Relaxed structures from a DFT study of a Si dangling bond (backed by two O and one Si) near the interface of SiO2 on Si0.75Ge0.25(110) strained to Si

They can include metastable forms and reference structures, such as a clean host or a free molecule. Learned potentials proposed many of the starting structures, and made any amorphous part.

A periodic cell (Ge24H5O73Si128, net moment 1 μB), relaxed in HSE06:
230
Lattice="10.8886 0 0 0 11.5491 0 -0.1192 0.8476 31.2664" pbc="T T T"
Si 1.501 0.326 0.64
Si 1.514 4.098 0.554
Si 7.968 6.084 0.636
Si 7.938 2.171 0.651
Si 2.865 6.043 0.683
Si 1.469 7.906 0.667
Si 2.732 9.886 0.727
Si 2.905 2.208 0.788
Si 6.687 4.142 0.85
Si 8.068 9.944 0.81
Si 6.633 0.227 0.866
Si 6.712 8.039 0.851
Si 0.004 0.308 2.515
Si 9.499 2.208 2.468
Si 0.02 4.126 2.459
Si 9.495 6.027 2.469
Ge 0.014 7.955 2.579
Si 9.541 9.931 2.62
Si 4.028 6.052 2.717
Si 3.992 9.911 2.71
Si 5.349 0.253 2.794
Si 4.051 2.186 2.799
Ge 5.406 4.13 2.823
Ge 5.395 7.998 2.803
Si 1.235 0.273 4.548
Si 8.161 2.197 4.47
Si 1.284 4.166 4.491
Si 8.203 6.047 4.496
Si 6.786 0.294 4.623
Si 2.667 6.051 4.606
Si 1.299 7.946 4.616
Ge 2.644 9.906 4.647
Ge 8.186 9.908 4.602
Ge 2.61 2.203 4.65
Si 6.861 4.133 4.669
Si 6.827 7.947 4.677
Si 10.849 0.245 6.512
Ge 9.466 2.171 6.482
Ge -0.021 4.154 6.495
Si 4.082 6.045 6.503
Si 9.497 6.092 6.464
Si 5.459 0.26 6.563
Ge 4.077 2.211 6.593
Si 5.471 4.148 6.558
Si 5.434 7.973 6.572
Si 10.861 7.983 6.55
Si 4.085 9.901 6.568
Si 9.511 9.891 6.581
Ge 8.121 6.064 8.42
Ge 1.345 0.268 8.471
Si 6.791 0.267 8.49
Si 2.699 2.223 8.532
Si 8.123 2.191 8.467
Si 1.334 4.108 8.48
Si 6.773 4.102 8.493
Ge 2.716 6.052 8.47
Si 1.337 7.999 8.471
Si 6.746 8.009 8.525
Si 2.739 9.874 8.501
Si 8.144 9.9 8.495
Si 9.487 2.187 10.389
Si -0.013 4.084 10.407
Si 4.075 6.088 10.427
Ge 9.544 6.063 10.394
Si 0.017 8.023 10.422
Si 9.511 9.901 10.409
Si -0.037 11.82 10.435
Ge 5.402 11.815 10.442
Si 4.007 2.202 10.464
Ge 5.413 4.124 10.456
Si 5.428 7.988 10.477
Si 4.033 9.861 10.468
Si 8.13 2.192 12.314
Si 1.317 4.1 12.348
Ge 2.673 6.066 12.348
Si 2.675 2.186 12.391
Si 6.78 4.092 12.408
Ge 8.132 6.052 12.379
Si 1.305 8.024 12.393
Si 6.74 7.992 12.433
Si 2.706 9.9 12.413
Ge 8.158 9.899 12.381
Si 1.343 11.803 12.353
Si 6.773 11.836 12.398
Ge 9.521 2.216 14.244
Si 4.054 2.169 14.296
Si 5.423 4.07 14.324
Si 0.008 4.154 14.293
Ge 4.098 6.066 14.327
Si 9.531 6.065 14.298
Si -0.03 7.981 14.334
Ge 0.014 11.777 14.342
Si 5.416 11.823 14.318
Si 5.423 8.035 14.391
Si 4.028 9.92 14.383
Si 9.482 9.861 14.37
Si 1.457 4.1 16.15
Si 2.774 2.167 16.249
Ge 8.079 6.059 16.188
Si 6.752 11.821 16.25
Ge 8.2 2.189 16.262
Si 6.745 4.09 16.252
Si 2.723 6.038 16.261
Ge 1.292 7.971 16.348
Si 8.078 9.904 16.258
Si 1.353 11.846 16.329
Si 6.685 8.02 16.387
Si 2.702 9.919 16.366
Si 0.19 4.198 18.068
Si 9.514 5.937 18.051
Si 4.113 2.179 18.193
Si 9.671 2.326 18.168
Si 5.447 4.101 18.216
Si 4.037 5.98 18.195
Si 9.404 9.975 18.173
Si 5.441 11.791 18.203
Si 10.646 7.975 18.253
Si -0.035 11.812 18.253
Si 5.276 7.946 18.364
Si 3.985 9.972 18.372
O 8.588 5.492 19.342
H 3.192 2.177 19.367
O 8.635 2.745 19.379
O 1.033 4.35 19.492
O 6.415 11.732 19.529
O 6.386 4.087 19.576
O 3.12 5.951 19.557
O 8.52 10.13 19.556
O 0.842 11.584 19.627
O 3.105 10.271 19.747
O 6.084 7.689 19.796
Si 7.962 4.116 19.922
Si 1.921 5.33 20.43
Si 0.284 7.919 20.529
Si 7.414 10.875 20.459
Si 1.761 10.655 20.581
O 1.056 6.567 21.012
O 1.072 9.254 21.009
Si 6.108 8.203 21.323
O 6.647 9.726 21.297
O 8.271 4.124 21.481
O 8.068 11.912 21.508
O 2.498 4.502 21.676
O 4.634 8.23 22.004
O 1.952 11.47 21.951
O 6.99 7.231 22.29
O 3.094 2.101 22.589
O 4.95 3.977 22.575
Si 3.358 3.685 22.741
Si 8.724 4.612 22.929
Si 7.702 0.843 23.006
O 6.614 2.025 23.024
O 9.187 6.174 22.98
Si 2.076 0.985 23.158
O 9.959 3.729 23.451
Si 8.11 7.285 23.476
O 0.705 1.703 23.632
Si 6.087 3.429 23.602
Si 4.457 8.35 23.609
O 8.429 8.876 23.65
O 9.039 1.28 23.768
O 7.365 4.401 23.804
O 7.024 11.169 23.779
O 3.229 9.305 23.982
Si 10.208 2.302 24.175
O 4.113 6.883 24.219
O 5.839 8.922 24.244
O 2.943 4.056 24.27
Si 7.241 9.718 24.404
O 2.673 11.787 24.467
H 0.399 9.193 24.847
O 0.804 10.059 24.84
O 5.351 3.293 25.047
O 7.857 6.856 25.039
Si 2.398 10.274 24.976
Si 3.902 3.811 25.559
O 10.119 2.548 25.781
Si 3.612 6.711 25.752
O 2.01 6.97 25.865
O 7.606 9.935 25.961
O 10.302 7.16 26.142
O 9.075 4.892 26.34
O 4.006 5.246 26.307
Si 8.821 6.485 26.288
H 6.679 0.717 26.475
O 3.271 2.698 26.525
O 2.888 10.033 26.506
O 4.378 7.852 26.585
Si 0.816 7.047 26.948
Si 9.472 3.452 26.957
Si 6.786 10.901 26.987
O 5.33 10.275 27.192
Si 4.089 9.281 27.285
O 8.146 2.815 27.643
O 8.136 7.044 27.636
O 1.397 1.317 27.816
O 0.895 5.78 27.915
O 1.016 8.322 27.902
Si 2.668 2.296 27.954
O 10.497 3.604 28.201
O 7.506 10.9 28.431
O 9.889 12.042 28.572
O 2.19 3.645 28.716
O 9.699 9.446 28.732
O 3.765 1.512 28.848
Si 0.808 4.473 28.831
O 3.872 8.893 28.845
O 7.392 4.965 28.938
Si 7.471 3.37 29.008
Si 7.432 6.561 29
Si 0.561 12.133 28.983
O 5.95 2.857 29.101
O 5.926 7.151 29.091
Si 0.371 9.198 29.076
O 1.13 10.626 29.147
Si 8.947 10.831 29.102
Si 4.814 2.084 29.932
Si 4.772 7.996 29.855
O 8.321 2.934 30.329
O 8.318 6.992 30.299
O 0.681 1.334 30.413
O 0.565 4.86 30.381
O 0.493 8.529 30.537
O 3.784 6.995 30.659
O 8.845 10.92 30.704
O 5.522 0.925 30.803
O 4 3.062 30.928
O 5.519 9.003 30.87
H 3.563 10.751 30.859
H 5.59 5.031 31.003

A periodic cell (Ge24H5O73Si128, charge -1), relaxed in HSE06:
230
Lattice="10.8886 0 0 0 11.5491 0 -0.1192 0.8476 31.2664" pbc="T T T"
Si 1.505 4.1 0.545
Si 1.497 0.328 0.639
Si 7.964 6.085 0.626
Si 7.933 2.17 0.651
Si 2.859 6.044 0.679
Si 1.464 7.907 0.653
Si 2.727 9.887 0.724
Si 2.9 2.211 0.784
Si 6.683 4.143 0.845
Si 6.706 8.039 0.845
Si 8.062 9.944 0.805
Si 6.625 0.227 0.863
Si -0.001 0.309 2.515
Si 9.493 2.209 2.468
Si 0.015 4.127 2.455
Si 9.488 6.028 2.462
Ge 0.009 7.956 2.566
Si 9.534 9.932 2.616
Si 4.021 6.051 2.714
Si 3.987 9.911 2.707
Si 5.344 0.254 2.792
Si 4.045 2.188 2.796
Ge 5.403 4.131 2.82
Ge 5.39 7.998 2.799
Si 1.23 0.274 4.548
Si 8.157 2.198 4.472
Si 1.278 4.167 4.49
Si 8.199 6.048 4.493
Si 6.78 0.296 4.623
Ge 2.606 2.205 4.65
Si 2.663 6.051 4.604
Si 1.293 7.947 4.605
Ge 2.639 9.906 4.645
Ge 8.181 9.909 4.601
Si 6.856 4.135 4.667
Si 6.821 7.948 4.675
Si 10.845 0.247 6.514
Ge 9.46 2.172 6.486
Ge -0.025 4.156 6.497
Si 4.076 6.046 6.504
Si 9.49 6.094 6.464
Si 10.857 7.984 6.54
Si 5.455 0.261 6.564
Ge 4.071 2.212 6.595
Si 5.467 4.149 6.559
Si 5.43 7.974 6.572
Si 4.08 9.902 6.569
Si 9.506 9.892 6.579
Ge 8.119 6.066 8.424
Ge 1.339 0.269 8.476
Si 6.785 0.269 8.494
Si 2.695 2.225 8.535
Si 8.119 2.192 8.473
Si 1.328 4.11 8.485
Si 6.768 4.104 8.495
Ge 2.712 6.054 8.473
Si 1.331 8.002 8.46
Si 6.741 8.01 8.526
Si 2.735 9.876 8.503
Si 8.14 9.902 8.496
Si 9.482 2.189 10.398
Si -0.016 4.086 10.415
Si 4.069 6.089 10.433
Ge 9.54 6.066 10.401
Si 0.017 8.025 10.41
Si 9.507 9.902 10.41
Ge 5.398 11.818 10.449
Si 10.847 11.822 10.443
Si 4.001 2.205 10.468
Ge 5.409 4.126 10.461
Si 5.423 7.99 10.479
Si 4.028 9.864 10.473
Si 8.129 2.194 12.328
Si 2.672 2.188 12.398
Si 1.312 4.103 12.36
Si 6.776 4.094 12.414
Ge 2.669 6.07 12.357
Ge 8.129 6.054 12.39
Si 1.298 8.027 12.38
Si 6.736 7.995 12.435
Si 2.703 9.902 12.419
Ge 8.155 9.903 12.384
Si 1.338 11.806 12.364
Si 6.768 11.838 12.408
Si 4.055 2.173 14.303
Ge 9.517 2.219 14.262
Si 5.421 4.076 14.332
Si 0.003 4.16 14.307
Ge 4.09 6.069 14.344
Si 9.53 6.075 14.308
Si -0.02 7.984 14.322
Si 5.415 11.823 14.334
Si 5.418 8.037 14.392
Si 4.02 9.92 14.395
Si 9.482 9.857 14.367
Ge 0.01 11.777 14.357
Si 2.762 2.172 16.248
Si 1.453 4.112 16.166
Ge 8.097 6.069 16.215
Ge 8.2 2.193 16.288
Si 6.75 4.104 16.258
Si 2.699 6.066 16.267
Si 8.091 9.899 16.263
Si 1.355 11.842 16.344
Si 6.758 11.815 16.267
Ge 1.227 7.974 16.374
Si 6.689 8.022 16.38
Si 2.682 9.896 16.368
Si 0.185 4.231 18.089
Si 9.538 5.999 18.085
Si 4.106 2.184 18.186
Si 9.692 2.332 18.19
Si 5.432 4.113 18.213
Si 4.014 5.996 18.208
Si 9.429 9.926 18.173
Si 5.421 11.788 18.212
Si -0.042 11.788 18.268
Si 5.28 7.947 18.356
Si 10.739 7.982 18.405
Si 3.966 9.96 18.381
O 8.582 5.493 19.34
H 3.18 2.183 19.356
O 8.643 2.749 19.395
O 1.032 4.393 19.506
O 8.488 10.163 19.511
O 6.382 4.084 19.566
O 3.11 5.989 19.573
O 0.824 11.531 19.643
O 6.376 11.747 19.554
O 6.115 7.688 19.774
O 3.091 10.244 19.755
Si 7.958 4.123 19.918
Si 7.406 10.881 20.445
Si 1.902 5.39 20.46
Si 1.742 10.598 20.607
Si 0.079 7.923 20.834
O 1.055 6.577 21.106
O 1.088 9.237 21.128
Si 6.155 8.191 21.301
O 6.656 9.726 21.292
O 8.232 4.133 21.487
O 8.069 11.906 21.505
O 2.528 4.499 21.656
O 1.965 11.485 21.943
O 4.685 8.187 21.995
O 7.056 7.233 22.265
O 3.111 2.109 22.612
O 4.971 3.972 22.585
Si 3.372 3.698 22.733
Si 8.723 4.587 22.932
Si 7.707 0.818 23.007
O 6.623 2.003 23.04
O 9.22 6.128 23.021
Si 2.096 0.982 23.153
O 9.954 3.679 23.42
Si 8.174 7.291 23.448
Si 6.097 3.41 23.612
Si 4.5 8.324 23.592
O 0.717 1.676 23.653
O 8.474 8.885 23.654
O 9.051 1.231 23.779
O 7.38 4.368 23.833
O 7.027 11.147 23.783
O 3.294 9.311 23.956
H 0.47 9.561 24.089
Si 10.21 2.272 24.169
O 4.133 6.87 24.219
O 5.877 8.886 24.246
O 2.956 4.075 24.265
Si 7.268 9.698 24.405
O 2.682 11.765 24.459
O 0.864 9.853 24.912
O 7.867 6.873 25.015
Si 2.432 10.243 24.953
O 5.352 3.268 25.054
Si 3.909 3.81 25.552
Si 3.623 6.699 25.746
O 10.111 2.541 25.775
O 2.025 6.943 25.859
O 7.62 9.927 25.966
O 10.295 7.129 26.147
O 9.04 4.881 26.326
O 4.03 5.239 26.31
Si 8.811 6.481 26.268
O 3.258 2.703 26.517
O 2.902 10.038 26.495
H 6.676 12.256 26.468
O 4.38 7.844 26.586
Si 9.465 3.453 26.943
Si 0.819 7.063 26.92
Si 6.79 10.892 26.98
O 5.339 10.262 27.198
Si 4.091 9.274 27.277
O 8.15 2.806 27.648
O 8.117 7.035 27.62
O 1.389 1.328 27.817
Si 2.66 2.308 27.947
O 0.907 5.813 27.925
O 1.023 8.34 27.877
O 10.497 3.628 28.181
O 7.505 10.903 28.429
O 9.886 12.046 28.574
O 2.184 3.656 28.712
O 9.7 9.448 28.728
O 3.758 1.522 28.842
Si 0.807 4.495 28.816
O 3.867 8.891 28.84
O 7.392 4.961 28.945
Si 7.474 3.366 29.008
Si 7.427 6.558 28.988
Si 0.558 12.139 28.981
O 5.952 2.855 29.103
O 5.919 7.144 29.091
Si 0.376 9.202 29.054
O 1.13 10.633 29.142
Si 8.946 10.83 29.097
Si 4.766 7.994 29.848
Si 4.808 2.088 29.928
O 8.321 2.93 30.331
O 8.312 6.995 30.289
O 0.676 1.336 30.413
O 0.557 4.861 30.374
O 0.502 8.528 30.516
O 3.779 6.995 30.657
O 8.842 10.918 30.701
O 5.511 0.926 30.801
O 3.996 3.066 30.925
O 5.513 9.002 30.864
H 3.558 10.756 30.857
H 5.585 5.031 31

A periodic cell (Ge48H11O146Si256, charge +1), relaxed in HSE06:
461
Lattice="10.8886 11.5491 0 -10.8886 11.5491 0 -0.1192 0.8476 31.2664" pbc="T T T"
Si 1.511 4.097 0.562
Si -2.922 6.085 0.639
Si -9.39 11.873 0.644
Si 1.5 11.874 0.642
Si 1.514 15.649 0.556
Si -2.923 17.633 0.644
Si 2.862 6.041 0.688
Si 1.469 7.905 0.669
Si -8.16 9.885 0.727
Si 2.731 9.885 0.727
Si -2.953 13.719 0.657
Si 7.936 13.721 0.655
Si 2.865 17.593 0.682
Si 1.467 19.454 0.666
Si -2.823 9.943 0.813
Si 8.064 9.943 0.814
Si -7.987 13.755 0.794
Si 2.903 13.757 0.792
Si -4.178 8.039 0.852
Si 6.709 8.039 0.855
Si -4.258 11.776 0.871
Si 6.631 11.777 0.869
Si -4.203 15.691 0.855
Si 6.686 15.692 0.852
Si 0.001 0.307 2.519
Si -1.391 2.208 2.471
Si 0.017 4.127 2.465
Si -1.394 6.028 2.471
Si 0.002 11.857 2.517
Si -1.389 13.758 2.47
Si 0.019 15.677 2.462
Si -1.394 17.577 2.473
Ge 0.014 7.956 2.58
Si -1.348 9.93 2.621
Ge 0.014 19.505 2.58
Si -1.349 21.479 2.622
Si 4.028 6.05 2.72
Si -6.899 9.908 2.711
Si 3.991 9.909 2.711
Si 4.028 17.6 2.718
Ge -5.495 7.998 2.804
Ge 5.393 7.998 2.807
Si -5.543 11.8 2.797
Si 5.346 11.801 2.796
Si -6.838 13.733 2.803
Si 4.051 13.734 2.801
Ge -5.484 15.677 2.827
Ge 5.405 15.678 2.825
Si 1.284 4.165 4.494
Si -2.687 6.048 4.498
Si -9.654 11.821 4.55
Si 1.235 11.822 4.548
Si -2.728 13.747 4.47
Si 8.159 13.747 4.47
Si 1.284 15.715 4.491
Si -2.687 17.597 4.499
Si 2.667 6.051 4.606
Si 1.3 7.946 4.616
Ge -8.245 9.905 4.649
Ge -2.703 9.909 4.603
Ge 2.643 9.906 4.647
Ge 8.185 9.909 4.605
Si -4.102 11.843 4.623
Si 6.786 11.843 4.623
Si 2.668 17.6 4.606
Si 1.299 19.495 4.618
Si -4.061 7.948 4.678
Si 6.828 7.948 4.679
Ge -8.281 13.752 4.653
Ge 2.608 13.753 4.651
Si -4.027 15.683 4.67
Si 6.861 15.684 4.67
Si -0.04 0.244 6.513
Ge -1.423 2.169 6.481
Ge -0.023 4.153 6.496
Si 4.083 6.045 6.501
Si -1.391 6.092 6.464
Si -0.028 7.982 6.549
Si -0.04 11.794 6.511
Ge -1.422 13.72 6.48
Ge -0.021 15.703 6.495
Si -1.391 17.641 6.466
Si 4.083 17.595 6.503
Si -5.454 7.974 6.573
Si 5.434 7.974 6.573
Si -6.803 9.901 6.568
Si -1.376 9.891 6.582
Si 4.086 9.902 6.567
Si -5.429 11.809 6.562
Si 5.46 11.809 6.562
Ge -6.811 13.759 6.593
Ge 4.077 13.759 6.592
Si -5.419 15.697 6.558
Si 5.469 15.697 6.558
Si -0.027 19.531 6.553
Si -1.376 21.439 6.582
Ge -2.768 6.065 8.419
Ge -2.767 17.615 8.42
Si 1.335 4.109 8.479
Ge 2.716 6.053 8.466
Si -4.141 8.011 8.524
Si 1.339 8.001 8.468
Si 6.747 8.011 8.524
Si -8.149 9.875 8.501
Si -2.744 9.901 8.495
Si 2.739 9.876 8.498
Si 8.144 9.9 8.496
Ge -9.542 11.817 8.47
Si -4.096 11.818 8.487
Ge 1.347 11.819 8.469
Si 6.793 11.817 8.488
Si -2.764 13.741 8.465
Si 8.124 13.74 8.466
Si -8.187 13.772 8.532
Si 2.701 13.774 8.531
Si -4.114 15.653 8.491
Si 1.335 15.659 8.478
Si 6.774 15.652 8.492
Ge 2.717 17.604 8.47
Si 1.338 19.55 8.475
Si -1.399 2.187 10.386
Si -0.012 4.083 10.405
Ge -1.341 6.063 10.39
Si 4.08 6.088 10.419
Si 0.016 8.024 10.416
Si -1.375 9.905 10.408
Ge -5.486 11.814 10.438
Si -0.036 11.823 10.431
Ge 5.404 11.816 10.44
Si -1.399 13.74 10.385
Si -0.011 15.636 10.404
Ge -1.342 17.615 10.392
Si 4.078 17.639 10.425
Si 0.019 19.574 10.428
Si -1.376 21.451 10.408
Si -0.035 23.369 10.434
Si -5.458 7.988 10.477
Si 5.429 7.989 10.477
Si -6.854 9.861 10.468
Si 4.035 9.863 10.463
Si -6.879 13.752 10.463
Si 4.009 13.753 10.463
Ge -5.473 15.674 10.454
Ge 5.414 15.675 10.455
Si 1.32 4.097 12.344
Ge 2.674 6.064 12.336
Si 1.346 11.809 12.348
Si -2.756 13.743 12.308
Si 8.132 13.743 12.309
Si 1.319 15.654 12.344
Ge 2.677 17.619 12.347
Ge -2.755 6.053 12.373
Si -4.144 7.994 12.432
Si 1.313 8.025 12.38
Si 6.745 7.995 12.43
Si -8.18 9.899 12.414
Ge -2.729 9.903 12.381
Si 2.707 9.905 12.407
Ge 8.163 9.902 12.382
Si -9.543 11.803 12.351
Si -4.113 11.839 12.392
Si 6.776 11.838 12.395
Si -8.21 13.733 12.39
Si 2.678 13.741 12.39
Si -4.104 15.645 12.403
Si 6.782 15.642 12.406
Ge -2.752 17.606 12.377
Si 1.307 19.573 12.402
Ge -1.366 2.211 14.238
Ge -1.367 13.774 14.237
Si 0.011 4.147 14.289
Si -1.356 6.057 14.295
Ge 4.109 6.065 14.305
Si -0.041 7.981 14.309
Si -5.468 11.821 14.311
Ge 0.016 11.788 14.335
Si 5.42 11.831 14.314
Si -6.829 13.717 14.293
Si 4.057 13.725 14.295
Si -5.462 15.617 14.317
Si 5.426 15.626 14.321
Si 0.011 15.709 14.287
Si -1.358 17.617 14.3
Ge 4.1 17.618 14.328
Si -0.026 19.531 14.349
Ge 0.02 23.326 14.34
Si -5.459 8.036 14.39
Si 5.428 8.037 14.389
Si -6.856 9.919 14.384
Si -1.403 9.871 14.371
Si 4.037 9.925 14.37
Si -1.404 21.412 14.371
Si 1.469 4.086 16.141
Si 1.457 15.654 16.144
Si 2.745 6.016 16.245
Ge -2.813 6.06 16.183
Si -4.131 11.83 16.24
Si 6.751 11.821 16.245
Ge -2.811 17.609 16.19
Ge 1.35 7.972 16.274
Si -2.813 9.906 16.259
Si 8.077 9.908 16.257
Si -9.531 11.846 16.326
Si 1.359 11.863 16.319
Si -8.098 13.707 16.253
Ge -2.692 13.749 16.252
Si 2.784 13.73 16.252
Ge 8.197 13.737 16.252
Si -4.151 15.645 16.25
Si 6.742 15.635 16.256
Si 2.729 17.588 16.263
Si -4.205 8.021 16.395
Si 6.688 8.021 16.386
Si -8.177 9.923 16.369
Si 2.719 9.945 16.358
Ge 1.302 19.523 16.362
Si -1.369 5.884 18.039
Si -1.374 17.496 18.049
Si 0.2 4.154 18.057
Si -0.292 7.979 18.09
Si 0.192 15.76 18.061
Si -1.23 2.305 18.161
Si 4.048 5.979 18.181
Si -1.484 10.025 18.177
Si -5.424 11.787 18.198
Si 5.453 11.803 18.206
Si -0.029 11.856 18.239
Si -6.761 13.72 18.203
Si 4.119 13.736 18.201
Si -1.231 13.903 18.159
Si -5.436 15.647 18.223
Si 5.452 15.66 18.225
Si 4.035 17.532 18.202
Si -1.484 21.52 18.168
Si -0.029 23.352 18.249
Si -0.23 19.528 18.251
Si -5.613 7.946 18.371
Si 5.284 7.946 18.367
Si -6.892 9.98 18.374
Si 4 9.98 18.364
O -2.267 5.493 19.358
H -7.682 13.711 19.378
H 3.198 13.725 19.376
O -2.257 14.309 19.379
O 8.633 14.294 19.372
O -2.29 17.055 19.351
O 1.032 4.293 19.501
O 3.072 5.974 19.525
O -4.417 11.71 19.499
O 6.423 11.731 19.531
O 1.042 15.892 19.48
O -2.316 10.101 19.596
O 8.523 10.124 19.556
O -10.034 11.59 19.618
O 0.845 11.638 19.624
O -4.499 15.657 19.582
O 6.4 15.66 19.58
O 3.116 17.508 19.562
O -7.758 10.299 19.749
O 3.089 10.266 19.74
O -4.802 7.683 19.799
O 6.073 7.683 19.805
Si -2.916 4.114 19.93
Si -2.922 15.682 19.931
Si 0.731 7.924 20.139
Si 1.928 5.275 20.407
Si 1.912 16.883 20.427
Si -3.451 10.862 20.467
Si 7.421 10.87 20.462
Si 0.288 19.479 20.529
Si -9.114 10.661 20.575
Si 1.767 10.715 20.561
O 1.025 6.574 20.918
O 1.033 9.263 20.915
O 1.025 18.105 20.994
O 1.093 20.808 20.983
H -1.026 19.515 21.195
Si -4.785 8.198 21.327
Si 6.105 8.201 21.333
O -4.233 9.717 21.291
O 6.643 9.723 21.294
O -2.593 4.113 21.483
O -2.81 11.904 21.515
O 8.073 11.907 21.51
O -2.619 15.681 21.489
O 2.494 4.543 21.699
O 2.488 16.055 21.673
O -8.937 11.477 21.946
O -6.259 8.235 22.004
O 4.624 8.23 22.006
O 1.922 11.441 21.969
O -3.901 7.224 22.289
O -3.906 18.777 22.301
O 3.06 13.64 22.563
O -7.819 13.667 22.57
O -5.946 15.527 22.577
O 4.936 15.507 22.563
Si 3.343 15.225 22.733
Si -7.535 15.24 22.757
Si -2.166 4.614 22.936
Si -2.171 16.154 22.945
O -1.705 6.179 22.967
Si -3.198 12.386 23.011
Si 7.702 12.391 23.008
O -4.288 13.566 23.008
O 6.614 13.574 23.016
O -1.714 17.713 23.01
Si -8.821 12.539 23.154
Si 2.06 12.53 23.17
O -0.934 3.738 23.47
Si -2.787 7.28 23.484
O -0.938 15.265 23.455
Si -2.789 18.829 23.495
O 0.698 1.708 23.631
Si -6.438 8.351 23.612
Si 4.449 8.351 23.616
O -2.465 8.871 23.645
O 0.684 13.232 23.641
Si -4.81 14.966 23.603
Si 6.078 14.975 23.595
O -2.471 20.421 23.663
O -3.538 4.41 23.789
O -3.883 11.159 23.769
O 7.022 11.169 23.779
O -1.87 12.823 23.787
O 9.035 12.835 23.77
O -3.532 15.934 23.814
O -7.654 9.32 23.983
O 3.213 9.301 23.977
Si -0.684 2.303 24.186
O 4.106 6.882 24.22
O -5.047 8.905 24.244
O 5.828 8.93 24.243
Si -0.696 13.842 24.19
O 4.095 18.433 24.212
O 2.935 4.056 24.281
O 2.932 15.582 24.264
Si -3.653 9.714 24.405
Si 7.234 9.721 24.413
O -8.211 11.8 24.46
O 2.675 11.781 24.463
O 0.797 10.073 24.832
O 0.807 21.629 24.829
H 0.391 20.769 24.878
O -3.028 6.848 25.042
H 0.358 9.236 24.981
Si -8.488 10.288 24.977
Si 2.391 10.27 24.983
O -5.551 14.82 25.042
O 5.345 14.84 25.039
O -3.054 18.404 25.054
Si -6.989 15.354 25.57
Si 3.895 15.353 25.556
Si 3.596 18.259 25.747
O -0.771 2.541 25.791
Si 3.616 6.707 25.759
O -0.777 14.092 25.792
O 2.014 6.957 25.877
O 1.996 18.517 25.861
O -3.277 9.938 25.956
O 7.595 9.939 25.969
O -0.583 7.157 26.142
O -0.599 18.709 26.142
O -1.81 4.887 26.342
O 4.02 5.242 26.307
Si -2.064 6.48 26.295
O -1.821 16.438 26.343
O 3.993 16.792 26.294
Si -2.078 18.032 26.297
O -8.002 10.042 26.505
O 2.882 10.022 26.507
H -4.21 12.264 26.474
H 6.674 12.271 26.485
O -7.625 14.246 26.534
O 3.27 14.24 26.525
O -6.525 7.851 26.579
O 4.383 7.853 26.583
Si 0.804 18.596 26.947
Si -1.419 3.448 26.966
Si 0.816 7.041 26.956
Si -4.102 10.899 26.986
Si 6.777 10.906 26.997
Si -1.424 15 26.967
O -5.556 10.267 27.178
O 5.319 10.283 27.196
Si -6.803 9.28 27.282
Si 4.088 9.278 27.291
O -2.75 7.043 27.638
O -2.75 14.362 27.65
O 8.141 14.363 27.647
O -2.756 18.592 27.646
O -9.498 12.866 27.822
O 1.394 12.866 27.817
O 0.887 5.78 27.929
O 1.012 8.325 27.899
O 0.885 17.332 27.917
O 1.007 19.875 27.897
Si -8.227 13.843 27.965
Si 2.665 13.845 27.957
O -0.395 3.601 28.21
O -0.397 15.154 28.208
O -3.384 10.895 28.429
O 7.498 10.899 28.439
O -1.001 12.04 28.573
O 9.883 12.041 28.576
O 2.186 3.645 28.724
O -1.191 9.445 28.735
O 2.187 15.197 28.711
O -1.196 20.994 28.736
Si 0.803 4.47 28.843
O -7.015 8.895 28.842
O 3.869 8.886 28.847
Si 0.805 16.024 28.833
O -3.498 4.966 28.938
O -7.127 13.059 28.854
O 3.762 13.062 28.851
O -3.497 16.513 28.946
Si -3.458 6.562 29.003
Si -10.334 12.132 28.988
Si 0.559 12.133 28.985
Si -3.424 14.917 29.016
Si 7.466 14.92 29.012
Si -3.46 18.109 29.01
O -4.964 7.153 29.088
Si 0.37 9.198 29.078
O 1.129 10.625 29.148
Si -1.944 10.83 29.104
Si 8.942 10.83 29.108
O -4.945 14.408 29.105
O 5.945 14.409 29.103
O -4.967 18.696 29.096
Si 0.365 20.746 29.077
O 1.124 22.174 29.151
Si -6.117 7.997 29.854
Si 4.768 7.991 29.86
Si -6.078 13.633 29.938
Si 4.81 13.635 29.935
O -2.573 6.993 30.302
O -2.573 14.479 30.334
O 8.317 14.484 30.332
O -2.574 18.542 30.307
O 0.559 4.855 30.392
O -10.212 12.882 30.417
O 0.68 12.883 30.414
O 0.565 16.409 30.383
O 0.495 8.525 30.537
O 0.493 20.073 30.536
O 3.779 6.991 30.663
O -2.048 10.922 30.706
O 8.842 10.921 30.71
O 3.782 18.546 30.657
O -5.367 12.474 30.807
O 5.52 12.476 30.805
O -5.371 9.002 30.871
O 5.514 8.999 30.875
H -7.326 10.754 30.861
H 3.563 10.753 30.861
O -6.893 14.61 30.934
O 3.996 14.613 30.93
H -5.3 16.579 31.008
H 5.59 16.58 31.005
